Relaxed crystal structures

ZnAl2C2 (R-3m), relaxed in r2SCAN:
{"group": "R-3m", "cell": {"a": 3.454, "c": 18.703}, "sites": [["Zn", "3a", 0, 0, 0], ["C", "6c", 0, 0, 0.1016], ["Al", "6c", 0, 0, 0.2153]]}

KAlC (P4/nmm), relaxed in r2SCAN:
{"group": "P4/nmm", "origin": 2, "cell": {"a": 3.667, "c": 10.439}, "sites": [["Al", "2a", 0.75, 0.25, 0], ["C", "2c", 0.25, 0.25, 0.0882], ["K", "2c", 0.25, 0.25, 0.7373]]}

CaMgC (P4/nmm), relaxed in r2SCAN:
{"group": "P4/nmm", "origin": 2, "cell": {"a": 3.944, "c": 6.025}, "sites": [["Mg", "2a", 0.75, 0.25, 0], ["C", "2c", 0.25, 0.25, 0.2095], ["Ca", "2c", 0.25, 0.25, 0.6312]]}

NaGaC (P4/nmm), relaxed in r2SCAN:
{"group": "P4/nmm", "origin": 2, "cell": {"a": 3.675, "c": 6.098}, "sites": [["Ga", "2a", 0.75, 0.25, 0], ["C", "2c", 0.25, 0.25, 0.1818], ["Na", "2c", 0.25, 0.25, 0.6178]]}

Na2GaAlC2 (P-4m2), relaxed in r2SCAN:
{"group": "P-4m2", "cell": {"a": 3.669, "c": 5.994}, "sites": [["Al", "1a", 0, 0, 0], ["Ga", "1b", 0.5, 0.5, 0], ["C", "2g", 0, 0.5, 0.171], ["Na", "2g", 0, 0.5, 0.6131]]}

KAlC (P63/mmc), relaxed in r2SCAN:
{"group": "P6_3/mmc", "cell": {"a": 3.456, "c": 10.564}, "sites": [["K", "2a", 0, 0, 0], ["Al", "2c", "1/3", "2/3", 0.25], ["C", "2d", "1/3", "2/3", 0.75]]}
